Relaxed structures from a DFT study of B on Al's site next to interstitial N in AlN (P63mc)

They can include metastable forms and reference structures, such as a clean host or a free molecule. Learned potentials proposed many of the starting structures, and made any amorphous part.

A periodic cell (Al149BN151, charge +1, net moment 2 μB), relaxed in r2SCAN:
301
Lattice="15.5355 0 0 -7.7677 13.4541 0 0 0 14.9367" pbc="T T T"
Al -0.001 1.791 0.004
Al 3.105 1.797 0
Al 6.213 1.797 0
Al 9.32 1.791 0.004
Al 12.427 1.787 0.007
Al 1.553 4.487 0.006
Al 4.659 4.488 0.003
Al 7.765 4.487 0.006
Al -3.108 7.177 -0.001
Al 3.106 7.178 0.005
Al 6.213 7.178 0.005
Al 1.549 9.866 0
Al 4.659 9.866 0.002
Al 7.769 9.866 0
Al 3.105 12.554 0.001
Al 6.213 12.554 0.001
N -0.003 1.794 1.903
N 3.105 1.8 1.9
N 6.214 1.8 1.9
N 9.321 1.794 1.903
N 12.427 1.792 1.907
N -1.555 4.486 1.902
N 1.55 4.49 1.905
N 4.659 4.489 1.903
N 7.768 4.49 1.905
N 10.874 4.486 1.902
N -3.108 7.185 1.916
N -0.004 7.185 1.901
N 3.104 7.179 1.906
N 6.214 7.179 1.906
N 9.323 7.185 1.901
N -4.676 9.886 1.87
N -1.541 9.886 1.87
N 1.546 9.865 1.906
N 4.659 9.864 1.904
N 7.773 9.865 1.906
N -6.215 12.561 1.897
N -3.108 12.562 1.894
N -0.002 12.561 1.897
N 3.105 12.554 1.902
N 6.214 12.554 1.902
Al -3.108 9.018 2.408
Al 1.554 0.9 2.486
Al 4.659 0.905 2.483
Al 7.765 0.9 2.486
Al 10.873 0.893 2.491
Al 13.981 0.893 2.491
Al 0.001 3.586 2.488
Al 3.106 3.593 2.49
Al 6.213 3.593 2.49
Al 9.318 3.586 2.488
Al 12.427 3.584 2.489
Al -1.543 6.274 2.473
Al 1.551 6.283 2.49
Al 4.659 6.282 2.49
Al 7.767 6.283 2.49
Al 10.862 6.274 2.473
Al -0.011 8.979 2.495
Al 3.103 8.973 2.493
Al 6.216 8.973 2.493
Al 9.33 8.979 2.495
Al -4.663 11.671 2.485
Al -1.554 11.671 2.485
Al 1.549 11.661 2.488
Al 4.659 11.659 2.49
Al 7.769 11.661 2.488
N -3.108 9.052 4.278
N 1.555 0.899 4.387
N 4.659 0.912 4.383
N 7.763 0.899 4.387
N 10.872 0.891 4.391
N 13.982 0.891 4.391
N -0.003 3.588 4.389
N 3.104 3.597 4.391
N 6.215 3.597 4.391
N 9.322 3.588 4.389
N 12.427 3.582 4.395
N -1.569 6.285 4.397
N 1.54 6.286 4.395
N 4.659 6.285 4.391
N 7.779 6.286 4.395
N 10.887 6.285 4.397
N -0.035 8.979 4.416
N 3.096 8.974 4.396
N 6.223 8.974 4.396
N 9.354 8.979 4.416
N -4.658 11.673 4.392
N -1.559 11.673 4.392
N 1.546 11.658 4.39
N 4.659 11.657 4.39
N 7.773 11.658 4.39
Al -3.108 7.268 4.733
Al 0 1.787 4.974
Al 3.105 1.802 4.975
Al 6.214 1.802 4.975
Al 9.319 1.787 4.974
Al 12.427 1.78 4.979
Al -1.558 4.473 4.979
Al 1.549 4.486 4.978
Al 4.659 4.49 4.978
Al 7.769 4.486 4.978
Al 10.876 4.473 4.979
Al -0.011 7.179 4.984
Al 3.103 7.179 4.976
Al 6.215 7.179 4.976
Al 9.33 7.179 4.984
Al -4.625 9.892 4.99
Al -1.592 9.892 4.99
Al 1.537 9.868 4.983
Al 4.659 9.865 4.98
Al 7.781 9.868 4.983
Al 3.104 12.549 4.978
Al 6.215 12.549 4.978
Al -6.214 12.562 4.976
Al -3.108 12.582 4.975
Al -0.003 12.562 4.976
N -3.109 7.871 6.642
N 0.01 1.755 6.875
N 3.103 1.803 6.877
N 6.216 1.803 6.877
N 9.309 1.755 6.875
N 12.427 1.76 6.881
N -1.526 4.394 6.882
N 10.845 4.394 6.882
N 1.548 4.484 6.883
N 4.659 4.491 6.88
N 7.77 4.484 6.883
N -0.021 7.158 6.89
N 3.104 7.179 6.875
N 6.214 7.179 6.875
N 9.34 7.158 6.89
N -4.493 9.877 6.942
N -1.724 9.877 6.942
N 1.498 9.85 6.884
N 4.659 9.856 6.88
N 7.82 9.85 6.884
N -6.2 12.54 6.877
N -0.017 12.54 6.877
N 3.098 12.534 6.879
N 6.22 12.534 6.879
N -3.108 12.598 6.874
N -3.108 6.721 7.192
Al 1.565 0.881 7.469
Al 4.659 0.924 7.47
Al 7.753 0.881 7.469
Al 10.868 0.871 7.469
Al 13.986 0.871 7.469
Al 0.032 3.525 7.475
Al 9.287 3.525 7.475
Al 12.427 3.537 7.48
Al 3.109 3.592 7.471
Al 6.209 3.592 7.471
Al 1.573 6.279 7.471
Al 4.659 6.284 7.468
Al 7.746 6.279 7.471
Al -0.075 8.961 7.478
Al 3.089 8.971 7.466
Al 6.23 8.971 7.466
Al 9.394 8.961 7.478
B -3.108 9.26 7.486
Al 1.538 11.649 7.469
Al 4.659 11.649 7.469
Al 7.781 11.649 7.469
Al -4.633 11.696 7.48
Al -1.584 11.696 7.48
Al -1.369 6.091 7.576
Al 10.688 6.091 7.576
N -3.108 8.989 9.102
N 1.557 0.893 9.368
N 4.659 0.909 9.368
N 7.761 0.893 9.368
N 10.87 0.887 9.37
N 13.984 0.887 9.37
N 0.004 3.573 9.375
N 3.106 3.591 9.37
N 6.213 3.591 9.37
N 9.315 3.573 9.375
N 12.427 3.574 9.378
N -1.52 6.243 9.419
N 10.838 6.243 9.419
N 1.555 6.277 9.369
N 4.659 6.281 9.367
N 7.764 6.277 9.369
N -0.014 8.961 9.365
N 3.1 8.969 9.365
N 6.219 8.969 9.365
N 9.333 8.961 9.365
N -4.655 11.674 9.369
N -1.562 11.674 9.369
N 1.546 11.656 9.366
N 4.659 11.655 9.368
N 7.773 11.656 9.366
Al -3.108 7.183 9.87
Al -4.646 9.869 9.899
Al -1.571 9.869 9.899
Al 0.003 1.778 9.966
Al 3.105 1.798 9.962
Al 6.213 1.798 9.962
Al 9.316 1.778 9.966
Al 12.427 1.773 9.965
Al -1.551 4.443 9.999
Al 10.87 4.443 9.999
Al 1.555 4.481 9.965
Al 4.659 4.487 9.961
Al 7.764 4.481 9.965
Al 0.02 7.178 9.985
Al 3.109 7.177 9.962
Al 6.209 7.177 9.962
Al 9.299 7.178 9.985
Al 1.546 9.865 9.953
Al 4.659 9.862 9.956
Al 7.772 9.865 9.953
Al 3.104 12.547 9.96
Al 6.215 12.547 9.96
Al -6.215 12.557 9.961
Al -3.108 12.575 9.963
Al -0.002 12.557 9.961
N -3.108 7.195 11.793
N -4.644 9.859 11.81
N -1.573 9.859 11.81
N -0.001 1.79 11.864
N 3.104 1.797 11.86
N 6.214 1.797 11.86
N 9.32 1.79 11.864
N 12.427 1.786 11.863
N -1.557 4.475 11.881
N 1.55 4.485 11.863
N 4.659 4.487 11.86
N 7.768 4.485 11.863
N 10.876 4.475 11.881
N 0.003 7.176 11.868
N 3.105 7.175 11.86
N 6.214 7.175 11.86
N 9.315 7.176 11.868
N 1.548 9.865 11.851
N 4.659 9.862 11.857
N 7.771 9.865 11.851
N -6.216 12.555 11.856
N -3.108 12.566 11.854
N -0.001 12.555 11.856
N 3.105 12.552 11.859
N 6.214 12.552 11.859
Al 4.659 0.903 12.45
Al -1.561 6.284 12.431
Al 10.88 6.284 12.431
Al -3.108 8.968 12.438
Al -0.008 8.974 12.432
Al 3.103 8.97 12.449
Al 6.215 8.97 12.449
Al 9.327 8.974 12.432
Al -4.658 11.659 12.426
Al -1.559 11.659 12.426
Al 1.551 11.657 12.448
Al 4.659 11.656 12.449
Al 7.767 11.657 12.448
Al 1.555 0.895 12.451
Al 7.764 0.895 12.451
Al 10.872 0.889 12.453
Al 13.982 0.889 12.453
Al 0.004 3.582 12.46
Al 3.107 3.59 12.451
Al 6.212 3.59 12.451
Al 9.315 3.582 12.46
Al 12.427 3.573 12.467
Al 1.556 6.278 12.457
Al 4.659 6.28 12.452
Al 7.763 6.278 12.457
N 1.553 0.898 14.349
N 4.659 0.901 14.348
N 7.766 0.898 14.349
N -1.562 6.283 14.34
N 10.88 6.283 14.34
N -3.108 8.97 14.34
N -0.004 8.974 14.331
N 3.103 8.971 14.35
N 6.215 8.971 14.35
N 9.322 8.974 14.331
N -4.661 11.663 14.326
N -1.556 11.663 14.326
N 1.551 11.659 14.348
N 4.659 11.658 14.349
N 7.768 11.659 14.348
N 10.873 0.894 14.352
N 13.981 0.894 14.352
N 0 3.587 14.356
N 3.106 3.592 14.35
N 6.213 3.592 14.35
N 9.318 3.587 14.356
N 12.427 3.583 14.36
N 1.551 6.281 14.355
N 4.659 6.282 14.352
N 7.768 6.281 14.355
Al -1.555 4.485 14.934
Al 10.873 4.485 14.934
Al -0.003 7.183 14.928
Al 9.322 7.183 14.928
Al -4.67 9.877 14.915
Al -1.547 9.877 14.915
Al -6.214 12.558 14.931
Al -3.108 12.559 14.925
Al -0.003 12.558 14.931

A periodic cell (Al149BN151, net moment 1 μB), relaxed in r2SCAN:
301
Lattice="15.5355 0 0 -7.7677 13.4541 0 0 0 14.9367" pbc="T T T"
Al -0.001 1.793 0
Al 6.215 1.791 0.001
Al 9.32 1.795 0.006
Al 12.426 1.796 0.005
Al -1.552 4.485 0.011
Al 1.558 4.482 0.006
Al 4.664 4.482 0.001
Al 7.77 4.485 0.001
Al 10.875 4.489 0.008
Al 0.005 7.173 0.014
Al 3.111 7.173 0.006
Al 1.554 9.864 0.011
Al 4.661 9.867 0
Al -0.003 12.554 0.008
Al 3.104 12.558 0.005
N -0.008 1.8 1.899
N 3.106 1.794 1.897
N 6.213 1.793 1.903
N 9.316 1.797 1.908
N 12.421 1.8 1.905
N -1.557 4.493 1.913
N 1.553 4.485 1.905
N 4.661 4.484 1.902
N 7.767 4.485 1.903
N 10.873 4.495 1.912
N -3.107 7.178 1.893
N -0.003 7.177 1.917
N 3.106 7.175 1.905
N 6.213 7.176 1.897
N 9.323 7.173 1.888
N -4.668 9.87 1.893
N -1.556 9.865 1.893
N 1.544 9.865 1.913
N 4.651 9.869 1.899
N 7.754 9.872 1.874
N -6.226 12.566 1.874
N -3.104 12.557 1.888
N -0.011 12.553 1.912
N 3.098 12.56 1.905
N 6.203 12.563 1.896
Al 9.298 8.968 2.45
Al -4.671 11.681 2.45
Al 1.546 0.904 2.477
Al 4.659 0.895 2.485
Al 7.763 0.894 2.497
Al 10.869 0.9 2.494
Al 13.975 0.903 2.488
Al -0.004 3.594 2.493
Al 3.107 3.588 2.49
Al 6.214 3.587 2.49
Al 9.321 3.592 2.497
Al 12.424 3.594 2.498
Al -1.562 6.287 2.507
Al 1.552 6.279 2.496
Al 4.66 6.278 2.49
Al 7.768 6.281 2.485
Al 10.881 6.292 2.502
Al -3.106 8.968 2.469
Al -0.012 8.972 2.507
Al 3.1 8.969 2.493
Al 6.204 8.972 2.477
Al -1.562 11.648 2.502
Al 1.546 11.66 2.498
Al 4.652 11.663 2.488
Al 7.758 11.665 2.47
N 9.278 8.972 4.341
N -4.685 11.696 4.341
N 1.54 0.915 4.376
N 4.656 0.894 4.387
N 7.761 0.888 4.4
N 10.867 0.901 4.394
N 13.97 0.908 4.388
N -0.009 3.602 4.393
N 3.106 3.589 4.39
N 6.215 3.587 4.391
N 9.326 3.597 4.4
N 12.422 3.6 4.398
N -1.571 6.301 4.417
N 1.551 6.28 4.395
N 4.659 6.278 4.39
N 7.768 6.283 4.387
N 10.89 6.31 4.419
N -3.129 8.982 4.368
N -0.029 8.973 4.417
N 3.09 8.969 4.393
N 6.192 8.971 4.376
N -1.573 11.63 4.419
N 1.539 11.659 4.398
N 4.645 11.665 4.388
N 7.749 11.671 4.373
Al -4.694 9.886 4.813
Al -0.013 1.808 4.975
Al 3.101 1.795 4.974
Al 6.209 1.792 4.979
Al 9.314 1.797 4.984
Al 12.417 1.805 4.982
Al -1.562 4.501 4.986
Al 1.552 4.486 4.982
Al 4.661 4.484 4.979
Al 7.767 4.49 4.979
Al 10.877 4.509 4.992
Al -3.101 7.233 5.04
Al 0.001 7.175 4.997
Al 3.105 7.175 4.982
Al 6.21 7.18 4.974
Al 9.316 7.193 4.97
Al -1.601 9.832 5.04
Al 1.535 9.865 4.986
Al 4.642 9.87 4.975
Al 7.736 9.877 4.957
Al -0.02 12.543 4.992
Al -6.24 12.579 4.957
Al -3.125 12.553 4.97
Al 3.092 12.561 4.982
Al 6.196 12.567 4.973
N -4.939 10.027 6.667
N -0.022 1.818 6.874
N 3.103 1.791 6.876
N 6.21 1.788 6.878
N 9.311 1.8 6.884
N 12.412 1.812 6.882
N -1.561 4.508 6.885
N 1.558 4.479 6.882
N 4.665 4.482 6.879
N 7.771 4.491 6.878
N 10.888 4.543 6.894
N 0.026 7.16 6.894
N 3.114 7.173 6.882
N 6.214 7.18 6.877
N 9.324 7.207 6.872
N 1.529 9.861 6.885
N 4.629 9.873 6.875
N 7.688 9.887 6.857
N -3.133 12.539 6.872
N -0.044 12.517 6.894
N -6.272 12.616 6.857
N 3.083 12.562 6.883
N 6.184 12.574 6.873
N -3.036 7.336 6.982
N -1.658 9.723 6.982
Al 1.527 0.933 7.468
Al 4.659 0.892 7.466
Al 7.756 0.879 7.469
Al 10.865 0.903 7.472
Al 13.966 0.912 7.468
Al -0.006 3.602 7.473
Al 3.113 3.584 7.47
Al 6.22 3.584 7.468
Al 9.33 3.606 7.469
Al 12.426 3.608 7.477
Al -1.524 6.292 7.501
Al 1.572 6.267 7.48
Al 4.666 6.275 7.47
Al 7.771 6.282 7.466
Al 10.906 6.36 7.495
Al 0.003 8.937 7.501
Al 3.091 8.967 7.473
Al 6.17 8.974 7.468
Al 9.19 8.973 7.474
Al -1.608 11.592 7.495
Al 1.534 11.652 7.477
Al 4.639 11.666 7.468
Al 7.733 11.68 7.458
Al -4.73 11.772 7.474
B -2.848 8.819 7.675
N -4.151 9.57 7.688
N -2.859 8.826 9.326
N 1.551 0.898 9.367
N 4.667 0.89 9.364
N 7.769 0.889 9.368
N 10.873 0.898 9.371
N 13.978 0.9 9.368
N 0.014 3.573 9.372
N 3.118 3.579 9.369
N 6.222 3.583 9.368
N 9.328 3.59 9.368
N 12.433 3.587 9.376
N -1.5 6.225 9.389
N 1.579 6.263 9.378
N 4.673 6.273 9.369
N 7.777 6.276 9.364
N 10.895 6.29 9.384
N 0.072 8.949 9.389
N 3.127 8.964 9.372
N 6.212 8.971 9.367
N 9.286 8.962 9.352
N -1.553 11.636 9.384
N -4.672 11.694 9.351
N 1.556 11.656 9.376
N 4.656 11.662 9.368
N 7.759 11.665 9.359
Al -4.556 9.805 9.704
Al 0.001 1.787 9.962
Al 3.111 1.785 9.956
Al 6.217 1.789 9.958
Al 9.32 1.794 9.958
Al 12.425 1.794 9.962
Al -1.534 4.455 9.974
Al 1.565 4.473 9.964
Al 4.669 4.479 9.959
Al 7.773 4.484 9.958
Al 10.88 4.488 9.96
Al -3.042 7.116 9.98
Al 0.03 7.158 9.976
Al 3.123 7.171 9.964
Al 6.223 7.176 9.956
Al 9.329 7.179 9.959
Al -1.469 9.839 9.98
Al 1.589 9.864 9.974
Al 4.667 9.868 9.962
Al 7.766 9.874 9.961
Al -3.106 12.548 9.958
Al -6.222 12.554 9.961
Al 0 12.551 9.96
Al 3.105 12.56 9.962
Al 6.208 12.56 9.955
N -4.62 9.842 11.744
N 0.003 1.787 11.862
N 3.112 1.788 11.856
N 6.217 1.79 11.858
N 9.321 1.794 11.859
N 12.428 1.792 11.862
N -1.545 4.47 11.872
N 1.561 4.477 11.865
N 4.667 4.481 11.859
N 7.772 4.483 11.858
N 10.879 4.48 11.86
N -3.087 7.154 11.871
N 0.016 7.166 11.873
N 3.117 7.173 11.865
N 6.222 7.174 11.856
N 9.329 7.17 11.853
N -1.525 9.859 11.871
N 1.57 9.865 11.872
N 4.668 9.867 11.862
N 7.775 9.868 11.855
N -6.212 12.55 11.855
N -3.099 12.552 11.853
N 0.006 12.555 11.86
N 3.108 12.558 11.862
N 6.213 12.558 11.855
Al 1.559 0.89 12.444
Al 4.664 0.889 12.445
Al 13.982 0.896 12.449
Al 3.115 3.581 12.449
Al 6.22 3.584 12.448
Al 4.67 6.275 12.449
Al 7.776 6.279 12.445
Al 10.883 6.275 12.445
Al -3.097 8.963 12.418
Al 6.223 8.967 12.444
Al 9.358 8.978 12.395
Al -4.65 11.624 12.395
Al -1.546 11.654 12.444
Al 4.661 11.66 12.449
Al 7.768 11.66 12.44
Al 7.77 0.893 12.45
Al 10.874 0.897 12.451
Al 0.008 3.579 12.457
Al 9.325 3.587 12.45
Al 12.431 3.585 12.456
Al -1.536 6.266 12.461
Al 1.567 6.271 12.458
Al 0.019 8.96 12.461
Al 3.118 8.966 12.457
Al 1.557 11.659 12.456
N 1.555 0.898 14.342
N 4.663 0.894 14.345
N 13.979 0.899 14.349
N 3.111 3.585 14.349
N 6.218 3.585 14.349
N 4.664 6.276 14.349
N 7.771 6.278 14.345
N 10.879 6.276 14.344
N -3.105 8.968 14.332
N 6.213 8.967 14.342
N 9.331 8.973 14.318
N -4.659 11.65 14.318
N -1.55 11.657 14.344
N 4.657 11.661 14.349
N 7.762 11.663 14.337
N 7.769 0.894 14.352
N 10.873 0.898 14.352
N 0.003 3.587 14.356
N 9.324 3.588 14.352
N 12.428 3.589 14.357
N -1.545 6.275 14.358
N 1.559 6.275 14.358
N 0.007 8.963 14.358
N 3.109 8.967 14.356
N 1.552 11.659 14.357
Al 3.109 1.791 14.933
Al -3.103 7.174 14.928
Al 6.217 7.175 14.933
Al 9.327 7.177 14.919
Al -4.657 9.864 14.92
Al -1.551 9.863 14.928
Al 7.77 9.867 14.91
Al -6.213 12.554 14.91
Al -3.106 12.551 14.919
Al 6.21 12.559 14.933

A periodic cell (Al149BN151, charge -1), relaxed in r2SCAN:
301
Lattice="15.5355 0 0 -7.7677 13.4541 0 0 0 14.9367" pbc="T T T"
Al -0.001 1.793 0.001
Al 6.214 1.792 0.001
Al 9.319 1.795 0.006
Al 12.426 1.796 0.005
Al -1.553 4.486 0.01
Al 1.556 4.483 0.006
Al 4.663 4.483 0.002
Al 7.769 4.486 0.001
Al 10.875 4.49 0.006
Al 0.002 7.174 0.012
Al 3.11 7.174 0.006
Al 1.552 9.865 0.01
Al 4.661 9.867 0.001
Al -0.005 12.554 0.006
Al 3.103 12.558 0.005
Al 6.211 12.559 -0.001
N -0.007 1.8 1.9
N 3.106 1.794 1.896
N 6.213 1.794 1.902
N 9.316 1.797 1.908
N 12.422 1.8 1.906
N -1.557 4.493 1.911
N 1.553 4.485 1.905
N 4.661 4.484 1.902
N 7.767 4.485 1.902
N 10.873 4.494 1.909
N -3.108 7.179 1.886
N -0.004 7.177 1.914
N 3.106 7.175 1.905
N 6.213 7.176 1.896
N 9.322 7.168 1.874
N -4.669 9.871 1.873
N -1.557 9.865 1.886
N 1.544 9.865 1.911
N 4.651 9.869 1.9
N 7.75 9.874 1.862
N -6.23 12.568 1.862
N -3.101 12.559 1.874
N -0.009 12.554 1.909
N 3.099 12.559 1.906
N 6.205 12.562 1.898
Al 9.297 8.967 2.434
Al -4.671 11.682 2.434
Al 1.547 0.898 2.481
Al 4.658 0.892 2.484
Al 7.763 0.893 2.498
Al 10.87 0.899 2.496
Al 13.977 0.901 2.492
Al -0.004 3.593 2.495
Al 3.107 3.586 2.491
Al 6.215 3.587 2.492
Al 9.322 3.593 2.498
Al 12.424 3.595 2.499
Al -1.564 6.29 2.507
Al 1.551 6.28 2.497
Al 4.662 6.279 2.491
Al 7.77 6.283 2.485
Al 10.88 6.294 2.499
Al -3.111 8.972 2.467
Al -0.015 8.973 2.507
Al 3.1 8.97 2.495
Al 6.21 8.974 2.481
Al -1.565 11.648 2.499
Al 1.545 11.66 2.499
Al 4.654 11.662 2.492
Al 7.764 11.662 2.475
N 9.271 8.964 4.305
N -4.681 11.706 4.305
N 1.542 0.91 4.379
N 4.658 0.894 4.385
N 7.763 0.888 4.4
N 10.868 0.9 4.395
N 13.973 0.905 4.391
N -0.008 3.601 4.393
N 3.107 3.588 4.39
N 6.216 3.586 4.392
N 9.326 3.596 4.4
N 12.423 3.599 4.398
N -1.571 6.301 4.412
N 1.551 6.28 4.395
N 4.66 6.278 4.39
N 7.769 6.282 4.385
N 10.89 6.308 4.411
N -3.133 8.984 4.359
N -0.028 8.973 4.412
N 3.092 8.969 4.393
N 6.196 8.972 4.379
N -1.572 11.631 4.411
N 1.541 11.659 4.398
N 4.649 11.664 4.391
N 7.758 11.665 4.377
Al -4.708 9.893 4.819
Al -0.008 1.803 4.98
Al 3.101 1.79 4.977
Al 6.208 1.789 4.981
Al 9.315 1.797 4.986
Al 12.421 1.804 4.984
Al -1.561 4.503 4.988
Al 1.553 4.485 4.984
Al 4.661 4.484 4.981
Al 7.768 4.492 4.981
Al 10.878 4.513 4.994
Al -3.105 7.239 5.047
Al -0.002 7.176 4.997
Al 3.106 7.176 4.984
Al 6.214 7.182 4.977
Al 9.32 7.202 4.971
Al -1.608 9.833 5.047
Al 1.534 9.864 4.988
Al 4.648 9.868 4.98
Al 7.754 9.868 4.979
Al -3.131 12.545 4.971
Al -0.023 12.54 4.994
Al -6.222 12.567 4.979
Al 3.095 12.558 4.984
Al 6.207 12.561 4.978
N -5.014 10.068 6.598
N -0.017 1.816 6.878
N 3.106 1.793 6.878
N 6.209 1.787 6.879
N 9.312 1.799 6.885
N 12.416 1.81 6.884
N -1.558 4.506 6.885
N 1.56 4.479 6.883
N 4.665 4.482 6.88
N 7.771 4.492 6.879
N 10.889 4.54 6.894
N 0.028 7.159 6.893
N 3.115 7.172 6.883
N 6.214 7.176 6.878
N 9.329 7.199 6.868
N 1.533 9.859 6.885
N 4.633 9.87 6.878
N 7.702 9.869 6.874
N -3.124 12.538 6.868
N -0.041 12.517 6.894
N -6.249 12.611 6.875
N 3.087 12.56 6.884
N 6.193 12.569 6.877
N -3.035 7.327 6.973
N -1.648 9.728 6.973
Al 1.537 0.916 7.472
Al 4.655 0.878 7.465
Al 7.754 0.876 7.467
Al 10.867 0.901 7.471
Al 13.973 0.907 7.467
Al -0.005 3.6 7.473
Al 3.113 3.582 7.47
Al 6.22 3.584 7.468
Al 9.332 3.609 7.468
Al 12.427 3.609 7.475
Al -1.534 6.301 7.495
Al 1.57 6.269 7.48
Al 4.669 6.276 7.47
Al 7.781 6.292 7.465
Al 10.912 6.374 7.491
Al -0.009 8.941 7.495
Al 3.094 8.967 7.473
Al 6.189 8.973 7.472
Al 9.304 8.987 7.475
Al -1.618 11.58 7.491
Al -4.684 11.664 7.476
Al 1.534 11.65 7.475
Al 4.647 11.663 7.467
Al 7.759 11.665 7.457
B -2.916 8.859 7.691
N -4.184 9.594 7.735
N -2.864 8.829 9.338
N 1.546 0.91 9.373
N 4.667 0.895 9.365
N 7.769 0.891 9.368
N 10.872 0.898 9.372
N 13.976 0.902 9.369
N 0.012 3.578 9.373
N 3.117 3.582 9.371
N 6.221 3.584 9.368
N 9.326 3.59 9.368
N 12.432 3.588 9.375
N -1.503 6.227 9.387
N 1.577 6.265 9.379
N 4.67 6.273 9.371
N 7.772 6.273 9.365
N 10.89 6.29 9.384
N 0.069 8.951 9.387
N 3.122 8.964 9.373
N 6.199 8.969 9.373
N 9.259 8.959 9.379
N -1.556 11.641 9.385
N -4.683 11.719 9.38
N 1.555 11.657 9.375
N 4.652 11.663 9.369
N 7.754 11.668 9.364
Al -4.568 9.813 9.656
Al -0.001 1.791 9.961
Al 3.11 1.786 9.954
Al 6.215 1.789 9.955
Al 9.319 1.795 9.956
Al 12.424 1.796 9.961
Al -1.537 4.46 9.97
Al 1.563 4.474 9.963
Al 4.668 4.48 9.958
Al 7.772 4.486 9.955
Al 10.878 4.492 9.956
Al -3.049 7.122 9.973
Al 0.024 7.161 9.971
Al 3.121 7.172 9.963
Al 6.222 7.177 9.954
Al 9.323 7.187 9.957
Al -1.478 9.843 9.973
Al 1.583 9.864 9.97
Al 4.662 9.868 9.961
Al 7.758 9.873 9.958
Al -3.116 12.549 9.957
Al -6.225 12.562 9.958
Al -0.005 12.551 9.956
Al 3.103 12.56 9.96
Al 6.208 12.561 9.952
N -4.625 9.845 11.749
N -0.002 1.792 11.862
N 3.111 1.791 11.856
N 6.217 1.792 11.857
N 9.32 1.794 11.859
N 12.425 1.794 11.862
N -1.547 4.472 11.871
N 1.559 4.478 11.865
N 4.665 4.482 11.86
N 7.77 4.482 11.857
N 10.877 4.479 11.858
N -3.089 7.154 11.868
N 0.014 7.167 11.871
N 3.115 7.174 11.865
N 6.218 7.173 11.856
N 9.326 7.167 11.855
N -1.525 9.861 11.868
N 1.568 9.866 11.871
N 4.662 9.869 11.862
N 7.764 9.872 11.858
N -6.221 12.558 11.859
N -3.097 12.557 11.856
N 0.006 12.557 11.858
N 3.105 12.559 11.862
N 6.206 12.561 11.854
Al 1.556 0.892 12.441
Al 4.662 0.891 12.442
Al 7.768 0.894 12.448
Al 13.98 0.897 12.448
Al 3.113 3.582 12.448
Al 6.219 3.585 12.447
Al 9.324 3.588 12.448
Al 4.668 6.276 12.448
Al 7.773 6.28 12.442
Al 10.882 6.277 12.439
Al -3.104 8.968 12.406
Al 6.219 8.969 12.441
Al 9.355 8.982 12.38
Al -4.655 11.625 12.38
Al -1.549 11.655 12.439
Al 4.659 11.662 12.448
Al 7.763 11.663 12.436
Al 10.873 0.898 12.45
Al 0.005 3.581 12.456
Al 12.429 3.587 12.453
Al -1.54 6.269 12.457
Al 1.564 6.272 12.456
Al 0.015 8.962 12.457
Al 3.115 8.968 12.456
Al 1.554 11.66 12.453
N 1.553 0.903 14.34
N 4.662 0.899 14.342
N 13.978 0.9 14.349
N 3.11 3.587 14.349
N 6.217 3.586 14.349
N 4.662 6.276 14.349
N 7.767 6.276 14.342
N 10.879 6.275 14.339
N -3.104 8.967 14.323
N 6.208 8.966 14.34
N 9.326 8.972 14.309
N -4.661 11.654 14.309
N -1.548 11.658 14.339
N 4.656 11.662 14.349
N 7.758 11.666 14.332
N 7.768 0.895 14.351
N 10.872 0.898 14.353
N 0.001 3.588 14.356
N 9.323 3.588 14.351
N 12.428 3.589 14.356
N -1.545 6.275 14.355
N 1.558 6.276 14.357
N 0.007 8.964 14.355
N 3.107 8.968 14.356
N 1.552 11.659 14.356
Al 3.108 1.791 14.933
Al -3.105 7.177 14.922
Al 6.216 7.176 14.933
Al 9.326 7.178 14.91
Al -4.659 9.865 14.904
Al -1.554 9.863 14.922
Al 7.768 9.868 14.901
Al -6.216 12.555 14.901
Al -3.107 12.551 14.91
